Relaxed surfaces of ZrZn4Ni (R3m)

Miller indices refer to the conventional cell with roughly a = 5.0 Å, c = 12.2 Å. A slab's termination, or an adsorbate's site, needn't be the most stable one. Unless it was free, the lattice is the bulk crystal's, which may come from another functional.

A (10-11) slab (3 Ni, 12 Zn and 3 Zr atoms), relaxed in r2SCAN with the first 9 atoms held:
18
Lattice="4.9638 0 0 -2.4819 4.354 0 0 0 25.6672" pbc="T T F"
Zn 1.255 0.725 6.042
Zn 3.709 0.725 6.042
Ni 2.482 2.829 6.563
Zr 0 2.915 7.61
Zn 0 0.13 8.271
Zn 2.482 1.59 8.86
Ni 0 1.518 10.309
Zn -1.24 3.693 10.309
Zn 1.24 3.693 10.309
Zr 2.482 1.47 11.863
Zn 0 2.96 12.335
Zn 0 0.122 12.883
Ni 2.482 0.124 14.29
Zn -1.251 2.269 14.403
Zn 1.251 2.269 14.403
Zr 0 0.111 15.909
Zn 2.482 1.511 16.636
Zn 0 3.016 16.586

A (10-11) slab with S added as an adsorbate (9 Ni, 1 S, 36 Zn and 9 Zr atoms), relaxed in r2SCAN with the first 27 atoms held:
55
Lattice="-7.4457 4.354 0 -7.4457 -4.354 0 0 0 25.6672" pbc="T T F"
Zn -13.637 0.725 6.042
Zn -11.182 0.725 6.042
Zn -8.673 0.725 6.042
Zn -6.219 0.725 6.042
Zn -3.709 0.725 6.042
Zn -1.255 0.725 6.042
Ni -9.928 -1.525 6.563
Ni -4.964 -1.525 6.563
Ni -7.446 2.829 6.563
Zr -12.41 -1.439 7.61
Zr -7.446 -1.439 7.61
Zr -2.482 -1.439 7.61
Zn -7.446 -4.224 8.271
Zn -9.928 0.13 8.271
Zn -4.964 0.13 8.271
Zn -9.928 -2.764 8.86
Zn -4.964 -2.764 8.86
Zn -7.446 1.59 8.86
Ni -7.446 -2.836 10.309
Zn -13.65 -0.661 10.309
Zn -11.169 -0.661 10.309
Zn -8.686 -0.661 10.309
Zn -6.205 -0.661 10.309
Zn -3.722 -0.661 10.309
Zn -1.242 -0.661 10.309
Ni -9.928 1.518 10.309
Ni -4.964 1.518 10.309
Zr -4.978 -2.86 11.889
Zr -2.482 1.442 11.858
Zr -7.431 1.494 11.889
Zn -12.415 -1.386 12.345
Zn -7.44 -1.386 12.345
Zn -2.482 -1.445 12.337
Zn -9.928 0.091 12.656
Zn -7.402 -4.176 13.038
Zn -5.007 0.178 13.038
Ni -12.319 0.216 14.215
Ni -7.536 0.216 14.215
Ni -2.482 0.184 14.25
Zn -11.17 -2.079 14.417
Zn -8.685 -2.079 14.417
Zn -3.794 -1.86 14.435
Zn -8.615 2.494 14.435
Zn -6.215 -2.016 14.492
Zn -6.195 2.338 14.492
Zr -9.928 0.202 15.584
Zr -7.78 -4.087 16.189
Zr -4.63 0.267 16.189
Zn -5.026 -2.862 16.58
Zn -12.464 -1.12 16.564
Zn -7.391 -1.12 16.564
Zn -7.383 1.492 16.58
Zn -9.928 2.574 16.75
Zn -9.928 -2.034 17.016
S -2.482 0.202 17.866

A (10-11) slab with S added as an adsorbate (9 Ni, 1 S, 36 Zn and 9 Zr atoms), relaxed in r2SCAN with the first 27 atoms held:
55
Lattice="-7.4457 4.354 0 -7.4457 -4.354 0 0 0 25.6672" pbc="T T F"
Zn -9.928 -2.846 6.555
Zn -4.964 -2.846 6.555
Zn -12.41 -1.349 6.604
Zn -7.446 -1.349 6.604
Zn -2.482 -1.349 6.604
Zn -7.446 1.508 6.555
Zr -7.446 -4.251 7.279
Zr -9.928 0.103 7.279
Zr -4.964 0.103 7.279
Zn -11.157 -2.095 8.79
Zn -8.698 -2.095 8.79
Zn -6.193 -2.095 8.79
Zn -3.734 -2.095 8.79
Zn -8.675 2.259 8.79
Zn -6.216 2.259 8.79
Ni -12.41 0.12 8.884
Ni -7.446 0.12 8.884
Ni -2.482 0.12 8.884
Zn -7.446 -4.232 10.309
Zn -9.928 0.122 10.309
Zn -4.964 0.122 10.309
Zn -12.41 -1.368 10.829
Zn -7.446 -1.368 10.829
Zn -2.482 -1.368 10.829
Zr -9.928 -2.892 11.36
Zr -4.964 -2.892 11.36
Zr -7.446 1.462 11.36
Ni -7.445 -2.858 12.831
Zn -8.731 -0.643 12.809
Zn -6.161 -0.642 12.807
Ni -9.978 1.495 12.828
Ni -4.914 1.495 12.828
Zn -13.649 -0.7 12.93
Zn -1.244 -0.7 12.93
Zn -11.204 -0.677 12.956
Zn -3.689 -0.676 12.956
Zn -9.964 -2.799 14.338
Zn -4.93 -2.804 14.335
Zn -7.45 1.632 14.384
Zn -7.45 -4.214 14.928
Zn -9.872 0.175 14.938
Zn -5.024 0.176 14.936
Zr -7.445 -1.442 15.252
Zr -12.304 -1.462 15.701
Zr -2.594 -1.459 15.702
Ni -9.812 -1.53 16.636
Ni -5.075 -1.529 16.632
Ni -7.448 2.893 16.667
Zn -13.595 0.608 17.143
Zn -1.301 0.606 17.148
Zn -11.177 0.729 17.217
Zn -3.72 0.732 17.22
Zn -8.712 0.905 17.244
Zn -6.189 0.899 17.24
S -7.472 -1.263 17.765

A (10-11) slab (9 Ni, 36 Zn and 9 Zr atoms), relaxed in r2SCAN with the first 27 atoms held:
54
Lattice="-7.4457 4.354 0 -7.4457 -4.354 0 0 0 25.6672" pbc="T T F"
Zn -13.637 0.725 6.042
Zn -11.182 0.725 6.042
Zn -8.673 0.725 6.042
Zn -6.219 0.725 6.042
Zn -3.709 0.725 6.042
Zn -1.255 0.725 6.042
Ni -9.928 -1.525 6.563
Ni -4.964 -1.525 6.563
Ni -7.446 2.829 6.563
Zr -12.41 -1.439 7.61
Zr -7.446 -1.439 7.61
Zr -2.482 -1.439 7.61
Zn -7.446 -4.224 8.271
Zn -9.928 0.13 8.271
Zn -4.964 0.13 8.271
Zn -9.928 -2.764 8.86
Zn -4.964 -2.764 8.86
Zn -7.446 1.59 8.86
Ni -7.446 -2.836 10.309
Zn -13.65 -0.661 10.309
Zn -11.169 -0.661 10.309
Zn -8.686 -0.661 10.309
Zn -6.205 -0.661 10.309
Zn -3.722 -0.661 10.309
Zn -1.242 -0.661 10.309
Ni -9.928 1.518 10.309
Ni -4.964 1.518 10.309
Zr -9.928 -2.88 11.865
Zr -4.963 -2.881 11.864
Zr -7.446 1.473 11.864
Zn -12.409 -1.391 12.331
Zn -7.446 -1.391 12.331
Zn -2.482 -1.39 12.33
Zn -7.445 -4.228 12.879
Zn -9.928 0.126 12.881
Zn -4.964 0.126 12.879
Ni -12.41 0.147 14.287
Ni -7.445 0.147 14.287
Ni -2.482 0.146 14.286
Zn -11.157 -2.058 14.405
Zn -8.698 -2.058 14.405
Zn -6.194 -2.058 14.402
Zn -3.735 -2.058 14.403
Zn -8.675 2.296 14.403
Zn -6.216 2.296 14.402
Zr -7.443 -4.208 15.91
Zr -9.928 0.148 15.909
Zr -4.966 0.146 15.91
Zn -9.928 -2.813 16.64
Zn -4.963 -2.811 16.642
Zn -12.408 -1.311 16.588
Zn -7.447 -1.311 16.588
Zn -2.482 -1.31 16.587
Zn -7.446 1.543 16.642
